Relaxed crystal structures

Ti2FeIrSb2 (I-42d), relaxed in r2SCAN:
{"group": "I-42d", "cell": {"a": 6.064, "c": 12.099}, "sites": [["Fe", "4a", 0, 0, 0], ["Ir", "4b", 0, 0, 0.5], ["Sb", "8d", 0.2338, 0.25, 0.125], ["Ti", "8d", 0.7493, 0.25, 0.125]]}
